Relaxed structures: Fd-3m LuIr2(111) on Fm-3m Na2S(111)

3 cells of LuIr2(111) on 4 of Na2S(111), with [11-2] along [10-1]; the film is strained by +0.6% and +0.6% in the plane and −0.3% along its normal. The learned potential PET-MAD placed the film on the substrate, for up to three pairs of terminations. DFT then relaxed up to 6 Å on each side of the interface, with the rest of the substrate held and the rest of the film rigid, and the same atoms of each slab alone.

The interface (36 Ir, 18 Lu, 40 Na and 20 S atoms), relaxed in r2SCAN+rVV10:
114
Lattice="9.1583 0 0 -4.5791 7.9313 0 0 0 44.8" pbc="T T F"
Na 2.295 1.322 7.218
Na 6.874 1.322 7.218
Na 0.005 5.288 7.218
Na 4.584 5.288 7.218
S 0.008 2.645 8.071
S 4.587 2.645 8.071
S -2.282 6.611 8.071
S 2.297 6.611 8.071
Na 0.011 0.006 9.048
Na 4.59 0.006 9.048
Na -2.278 3.972 9.048
Na 2.301 3.972 9.048
Na -0.006 2.64 10.9
Na 4.573 2.64 10.9
Na -2.296 6.606 10.9
Na 2.284 6.606 10.9
S 0 0 11.832
S 4.579 0 11.832
S -2.29 3.966 11.832
S 2.29 3.966 11.832
Na 2.29 1.322 12.767
Na 6.869 1.322 12.767
Na 0 5.287 12.767
Na 4.579 5.287 12.767
Na 0 0 14.636
Na 4.579 0 14.636
Na -2.29 3.966 14.636
Na 2.29 3.966 14.636
S 2.29 1.322 15.571
S 6.869 1.322 15.571
S 0 5.287 15.571
S 4.579 5.287 15.571
Na 0 2.644 16.505
Na 4.579 2.644 16.505
Na -2.29 6.609 16.505
Na 2.29 6.609 16.505
Na 2.29 1.322 18.375
Na 6.869 1.322 18.375
Na 0 5.287 18.375
Na 4.579 5.287 18.375
S -0.008 2.618 19.282
S 4.606 2.655 19.281
S 2.269 6.631 19.281
S -2.289 6.614 19.36
Na 2.288 3.968 20.141
Na 4.506 0.006 20.294
Na -2.252 4.036 20.293
Na -4.542 7.872 20.292
Na 0.085 2.701 21.968
Na 4.493 2.709 21.965
Na 2.292 6.518 21.963
Na -2.287 6.634 22.779
S 2.287 3.976 22.919
S 4.503 0.311 23.164
S -1.997 3.917 23.159
S 4.367 7.733 23.162
Na 6.872 1.35 24.133
Na 1.21 1.804 24.435
Na 4.713 4.168 24.414
Na 0.942 6.009 24.42
Lu 3.981 1.041 25.68
Lu -1.121 4.029 25.678
Lu 4.007 6.93 25.681
Ir 1.6 0.05 27.1
Ir 6.174 0.029 27.075
Ir -0.784 1.417 27.067
Ir 6.066 2.635 27.076
Ir 1.537 2.741 27.122
Ir 3.768 4.006 27.114
Ir 1.586 5.305 27.113
Ir -3.107 5.391 27.101
Ir -0.787 6.569 27.101
Lu 3.809 1.361 28.761
Lu -0.758 4 28.76
Lu 3.812 6.635 28.761
Ir 0.756 1.363 29.157
Ir 5.343 3.995 29.162
Ir 0.766 6.652 29.161
Lu 6.865 1.351 29.751
Lu 2.285 3.995 29.762
Lu -2.294 6.64 29.76
Ir -0.004 0.024 31.307
Ir 4.572 0.028 31.313
Ir 2.284 1.349 31.307
Ir -0.007 2.672 31.313
Ir 4.575 2.668 31.307
Ir -2.295 3.993 31.307
Ir -0.004 5.312 31.307
Ir 4.572 5.315 31.313
Ir 2.284 6.637 31.307
Lu 6.864 1.345 32.944
Lu 2.285 3.989 32.944
Lu -2.295 6.633 32.944
Ir 3.815 1.351 33.451
Ir -0.764 3.994 33.451
Ir 3.815 6.638 33.451
Lu 0.759 1.345 33.972
Lu 5.339 3.988 33.972
Lu 0.759 6.632 33.972
Ir 3.038 0.024 35.569
Ir 7.634 0.033 35.584
Ir 5.349 1.334 35.573
Ir 3.055 2.677 35.584
Ir 7.617 2.667 35.569
Ir 0.77 3.977 35.573
Ir -1.524 5.321 35.584
Ir 3.038 5.311 35.569
Ir -3.809 6.621 35.573
Lu 0.759 1.345 37.165
Lu 5.338 3.989 37.165
Lu 0.759 6.633 37.165
Ir 6.874 1.348 37.655
Ir 2.295 3.992 37.655
Ir -2.284 6.636 37.655

The strained slab of Fd-3m LuIr2(111) alone (36 Ir and 18 Lu atoms), relaxed in r2SCAN+rVV10:
54
Lattice="9.1583 0 0 -4.5791 7.9313 0 0 0 25.6" pbc="T T F"
Lu 3.83 1.404 6.88
Lu -0.749 4.047 6.88
Lu 3.83 6.691 6.88
Ir 1.545 0.033 8.195
Ir 6.125 0.075 8.174
Ir -0.792 1.397 8.194
Ir 1.545 2.719 8.174
Ir 6.124 2.677 8.195
Ir 3.787 4.041 8.194
Ir 1.545 5.321 8.195
Ir -3.034 5.363 8.174
Ir -0.792 6.685 8.194
Lu 3.819 1.385 9.902
Lu -0.76 4.028 9.902
Lu 3.819 6.672 9.902
Ir 0.764 1.381 10.259
Ir 5.343 4.025 10.259
Ir 0.764 6.669 10.259
Lu 6.869 1.378 10.837
Lu 2.29 4.021 10.837
Lu -2.289 6.665 10.837
Ir 0.004 0.057 12.411
Ir 4.58 0.06 12.418
Ir 2.293 1.382 12.412
Ir 0.001 2.704 12.418
Ir 4.583 2.701 12.411
Ir -2.287 4.026 12.412
Ir 0.004 5.345 12.411
Ir 4.58 5.348 12.418
Ir 2.292 6.669 12.412
Lu 6.872 1.378 14.048
Lu 2.293 4.021 14.048
Lu -2.286 6.665 14.048
Ir 3.823 1.383 14.555
Ir -0.756 4.027 14.555
Ir 3.823 6.671 14.555
Lu 0.768 1.377 15.076
Lu 5.347 4.021 15.076
Lu 0.768 6.665 15.076
Ir 3.046 0.056 16.673
Ir 7.642 0.065 16.689
Ir 5.357 1.366 16.678
Ir -1.534 2.7 16.673
Ir 3.063 2.709 16.689
Ir 0.778 4.01 16.678
Ir 3.046 5.344 16.673
Ir -1.516 5.353 16.689
Ir -3.801 6.654 16.678
Lu 0.767 1.378 18.27
Lu 5.346 4.021 18.27
Lu 0.767 6.665 18.27
Ir 6.882 1.381 18.759
Ir 2.303 4.025 18.759
Ir -2.276 6.669 18.759

The interface (36 Ir, 18 Lu, 40 Na and 20 S atoms), relaxed in r2SCAN+rVV10:
114
Lattice="9.1583 0 0 -4.5791 7.9313 0 0 0 43.2" pbc="T T F"
Na 2.295 1.322 6.767
Na 6.874 1.322 6.767
Na 0.005 5.288 6.767
Na 4.584 5.288 6.767
S 0.008 2.645 7.62
S 4.587 2.645 7.62
S -2.282 6.611 7.62
S 2.297 6.611 7.62
Na 0.011 0.006 8.597
Na 4.59 0.006 8.597
Na -2.278 3.972 8.597
Na 2.301 3.972 8.597
Na -0.006 2.64 10.449
Na 4.573 2.64 10.449
Na -2.296 6.606 10.449
Na 2.284 6.606 10.449
S 0 0 11.38
S 4.579 0 11.38
S -2.29 3.966 11.38
S 2.29 3.966 11.38
Na 2.29 1.322 12.315
Na 6.869 1.322 12.315
Na 0 5.287 12.315
Na 4.579 5.287 12.315
Na 0 0 14.185
Na 4.579 0 14.185
Na -2.29 3.966 14.185
Na 2.29 3.966 14.185
S 2.29 1.322 15.119
S 6.869 1.322 15.119
S 0 5.287 15.119
S 4.579 5.287 15.119
Na 0 2.644 16.054
Na 4.579 2.644 16.054
Na -2.29 6.609 16.054
Na 2.29 6.609 16.054
Na 2.29 1.322 17.924
Na 6.869 1.322 17.924
Na 0 5.287 17.924
Na 4.579 5.287 17.924
S 0.038 2.615 18.813
S 4.539 2.615 18.817
S -2.289 6.651 18.816
S 2.288 6.602 18.927
Na 6.867 3.959 19.499
Na 2.288 3.975 19.788
Na 0.017 7.912 19.783
Na 4.559 7.91 19.784
Na 0.048 2.595 21.603
Na 4.537 2.58 21.617
Na -2.302 6.639 21.611
Na 2.287 6.587 21.918
S 6.865 3.946 22.061
S 2.28 3.911 22.673
S -0.004 7.909 22.677
S 4.579 7.898 22.67
Na 4.748 5.132 23.097
Na -0.199 5.166 23.102
Na 6.916 1.563 23.16
Na 2.264 1.251 23.619
Ir 2.23 3.845 25.138
Ir -0.036 7.756 25.111
Ir 4.543 7.752 25.14
Ir -0.054 2.506 25.634
Ir -2.363 6.436 25.635
Ir 4.536 2.43 25.652
Ir 6.737 1.143 25.772
Ir -0.033 5.044 25.758
Ir 4.602 5.153 25.75
Lu 2.231 1.142 26.801
Lu 2.25 6.418 26.759
Lu 6.813 3.773 26.863
Ir 8.515 0.96 27.587
Ir 3.532 3.754 27.591
Ir -0.746 6.637 27.594
Lu 5.28 1.151 28.134
Lu 0.705 3.767 28.129
Lu 5.306 6.425 28.128
Ir 0.731 1.152 29.743
Ir 7.587 2.468 29.666
Ir 5.294 3.797 29.664
Ir -1.564 5.117 29.652
Ir 3.006 5.129 29.724
Ir 0.731 6.432 29.727
Ir 2.998 7.762 29.733
Ir 3.008 2.47 29.759
Ir -1.583 7.764 29.754
Lu 5.298 1.153 31.306
Lu 0.719 3.796 31.306
Lu 5.299 6.44 31.306
Ir 2.249 1.156 31.855
Ir 6.828 3.8 31.855
Ir 2.249 6.443 31.855
Lu 8.35 1.152 32.285
Lu 3.771 3.796 32.285
Lu -0.808 6.44 32.285
Ir 3.791 1.157 33.976
Ir 1.466 2.488 33.974
Ir 6.056 2.452 33.967
Ir -0.789 3.801 33.976
Ir 1.477 5.096 33.967
Ir 6.045 5.131 33.974
Ir 3.791 6.444 33.976
Ir -3.102 7.739 33.967
Ir 1.466 7.775 33.974
Lu 8.348 1.153 35.422
Lu 3.769 3.796 35.422
Lu -0.81 6.44 35.422
Ir 5.303 1.15 36.188
Ir 0.724 3.794 36.188
Ir 5.303 6.438 36.188
Lu 2.24 1.151 36.495
Lu 6.819 3.795 36.495
Lu 2.24 6.439 36.495

The strained slab of Fd-3m LuIr2(111) alone (36 Ir and 18 Lu atoms), relaxed in r2SCAN+rVV10:
54
Lattice="9.1583 0 0 -4.5791 7.9313 0 0 0 24" pbc="T T F"
Ir 6.784 1.11 6.547
Ir -0.056 2.428 6.538
Ir 2.201 3.758 6.543
Ir 4.521 5.072 6.54
Ir -2.374 6.381 6.544
Ir -0.059 7.718 6.54
Ir 4.523 7.681 6.545
Ir 4.555 2.408 6.55
Ir -0.044 5.044 6.556
Lu 2.233 1.112 7.707
Lu 6.818 3.756 7.734
Lu 2.227 6.402 7.73
Ir 8.335 1.105 8.623
Ir 3.754 3.748 8.623
Ir -0.827 6.395 8.625
Lu 5.281 1.112 9.046
Lu 0.708 3.751 9.047
Lu 5.284 6.398 9.046
Ir 0.732 1.112 10.68
Ir 2.981 2.408 10.675
Ir 7.563 2.454 10.683
Ir 5.309 3.757 10.683
Ir -1.597 5.053 10.678
Ir 2.985 5.1 10.682
Ir 0.731 6.398 10.681
Ir -1.597 7.743 10.681
Ir 2.98 7.697 10.675
Lu 5.286 1.115 12.301
Lu 0.707 3.759 12.301
Lu 5.286 6.403 12.301
Ir 2.237 1.119 12.85
Ir 6.816 3.762 12.85
Ir 2.237 6.406 12.85
Lu 8.338 1.115 13.279
Lu 3.759 3.758 13.279
Lu -0.82 6.402 13.279
Ir 3.778 1.12 14.971
Ir 6.044 2.414 14.962
Ir 1.453 2.45 14.969
Ir -0.801 3.763 14.971
Ir 1.465 5.058 14.962
Ir 6.032 5.094 14.969
Ir 3.778 6.407 14.971
Ir -3.114 7.702 14.962
Ir 1.453 7.738 14.969
Lu 8.335 1.115 16.417
Lu 3.756 3.759 16.417
Lu -0.823 6.403 16.417
Ir 5.291 1.113 17.183
Ir 0.712 3.757 17.183
Ir 5.291 6.4 17.183
Lu 2.228 1.114 17.49
Lu 6.807 3.758 17.49
Lu 2.228 6.401 17.49

The interface (36 Ir, 18 Lu, 40 Na and 20 S atoms), relaxed in r2SCAN+rVV10:
114
Lattice="9.1583 0 0 -4.5791 7.9313 0 0 0 43.2" pbc="T T F"
Na 2.295 1.322 6.655
Na 6.874 1.322 6.655
Na 0.005 5.288 6.655
Na 4.584 5.288 6.655
S 0.008 2.645 7.508
S 4.587 2.645 7.508
S -2.282 6.611 7.508
S 2.297 6.611 7.508
Na 0.011 0.006 8.485
Na 4.59 0.006 8.485
Na -2.278 3.972 8.485
Na 2.301 3.972 8.485
Na -0.006 2.64 10.337
Na 4.573 2.64 10.337
Na -2.296 6.606 10.337
Na 2.284 6.606 10.337
S 0 0 11.269
S 4.579 0 11.269
S -2.29 3.966 11.269
S 2.29 3.966 11.269
Na 2.29 1.322 12.203
Na 6.869 1.322 12.203
Na 0 5.287 12.203
Na 4.579 5.287 12.203
Na 0 0 14.073
Na 4.579 0 14.073
Na -2.29 3.966 14.073
Na 2.29 3.966 14.073
S 2.29 1.322 15.008
S 6.869 1.322 15.008
S 0 5.287 15.008
S 4.579 5.287 15.008
Na 0 2.644 15.942
Na 4.579 2.644 15.942
Na -2.29 6.609 15.942
Na 2.29 6.609 15.942
Na 2.29 1.322 17.812
Na 6.869 1.322 17.812
Na 0 5.287 17.812
Na 4.579 5.287 17.812
S 0.017 2.649 18.678
S -2.273 6.646 18.697
S 4.519 2.606 18.79
S 2.329 6.592 18.787
Na 2.272 4 19.521
Na 6.809 3.986 19.477
Na 4.576 7.899 19.747
Na 0.131 7.864 19.837
Na -0.205 2.602 21.34
Na -2.172 6.591 21.436
Na 4.463 2.776 21.671
S 6.779 3.959 22.1
Na 2.53 6.483 22.239
S 0.103 0.322 22.571
S 0.067 7.473 22.667
Na 6.657 1.466 23.318
Na -0.154 4.589 23.456
Na 5.332 5.806 23.536
Na 2.567 1.131 23.615
S 2.761 4.012 23.608
Lu -0.008 6.946 25.465
Lu -0.006 1.182 25.611
Lu 4.528 3.722 25.718
Ir 1.573 3.847 25.842
Ir 6.144 1.3 26.08
Ir -2.872 6.684 26.05
Lu -1.493 4.014 26.699
Lu 3.03 6.533 26.797
Lu 2.975 1.265 26.969
Ir 0.771 5.242 28.039
Ir 0.713 2.635 28.119
Ir 5.333 5.263 28.144
Ir 3.016 3.915 28.186
Ir 0.77 7.896 28.228
Ir 7.608 1.283 28.25
Ir 5.364 2.571 28.268
Ir -1.548 6.547 28.303
Ir -3.813 7.86 28.253
Lu -1.503 3.926 29.899
Lu 3.087 6.578 29.936
Lu 3.096 1.272 30.004
Ir 0.068 1.33 30.302
Ir 4.568 3.959 30.292
Ir 0.102 6.483 30.292
Lu 6.146 1.277 30.888
Lu 1.567 3.921 30.888
Lu -3.012 6.565 30.888
Ir 1.565 1.276 32.481
Ir -0.715 2.589 32.495
Ir 3.869 2.61 32.493
Ir 6.144 3.92 32.481
Ir 3.864 5.233 32.495
Ir -0.71 5.254 32.493
Ir 1.565 6.564 32.481
Ir -0.715 7.877 32.495
Ir 3.87 7.898 32.493
Lu 6.147 1.272 34.127
Lu 1.567 3.916 34.127
Lu -3.012 6.559 34.127
Ir 3.098 1.286 34.571
Ir -1.482 3.929 34.571
Ir 3.098 6.573 34.571
Lu 0.04 1.27 35.43
Lu 4.619 3.913 35.43
Lu 0.04 6.557 35.43
Ir 4.654 1.265 36.644
Ir 6.898 2.569 36.639
Ir 0.074 3.909 36.644
Ir 2.318 5.212 36.639
Ir 4.654 6.552 36.644
Ir -2.261 7.856 36.639
Ir 2.315 2.614 36.657
Ir -2.264 5.258 36.657
Ir 2.315 7.902 36.657

The strained slab of Fd-3m LuIr2(111) alone (36 Ir and 18 Lu atoms), relaxed in r2SCAN+rVV10:
54
Lattice="9.1583 0 0 -4.5791 7.9313 0 0 0 24" pbc="T T F"
Lu 0.045 1.249 6.508
Lu 4.624 3.892 6.508
Lu 0.045 6.536 6.508
Ir 6.139 1.234 6.841
Ir 1.56 3.878 6.841
Ir -3.019 6.522 6.841
Lu 3.107 1.263 7.625
Lu -1.472 3.906 7.625
Lu 3.107 6.55 7.625
Ir 7.672 1.275 9.02
Ir 5.412 2.577 9.021
Ir 3.092 3.919 9.02
Ir 0.833 5.221 9.021
Ir -1.487 6.562 9.02
Ir -3.746 7.865 9.021
Ir 0.838 2.615 9.054
Ir 5.417 5.259 9.054
Ir 0.838 7.903 9.054
Lu 3.111 1.265 10.764
Lu -1.468 3.909 10.764
Lu 3.111 6.553 10.764
Ir 0.05 1.26 11.13
Ir 4.629 3.903 11.13
Ir 0.05 6.547 11.13
Lu 6.161 1.261 11.714
Lu 1.582 3.905 11.714
Lu -2.997 6.549 11.714
Ir 1.58 1.26 13.307
Ir -0.7 2.573 13.321
Ir 3.884 2.594 13.319
Ir 6.159 3.904 13.307
Ir -0.695 5.238 13.319
Ir 3.879 5.217 13.321
Ir 1.58 6.548 13.307
Ir -0.7 7.861 13.321
Ir 3.884 7.882 13.319
Lu 6.161 1.256 14.953
Lu 1.582 3.9 14.953
Lu -2.997 6.543 14.953
Ir 3.112 1.27 15.396
Ir -1.467 3.913 15.396
Ir 3.112 6.557 15.396
Lu 0.055 1.254 16.256
Lu 4.634 3.897 16.256
Lu 0.055 6.541 16.256
Ir 4.668 1.249 17.469
Ir 2.33 2.598 17.483
Ir 6.912 2.553 17.465
Ir 0.089 3.893 17.469
Ir -2.249 5.242 17.483
Ir 2.333 5.196 17.465
Ir 4.668 6.536 17.469
Ir -2.246 7.84 17.465
Ir 2.33 7.886 17.483
